Relaxed crystal structures

Co2CuGe2 (P-6m2), relaxed in OFR2:
{"group": "P-6m2", "cell": {"a": 3.897, "c": 4.909}, "sites": [["Co", "2g", 0, 0, 0.2625], ["Cu", "1c", "1/3", "2/3", 0], ["Ge", "1e", "2/3", "1/3", 0], ["Ge", "1d", "1/3", "2/3", 0.5]]}
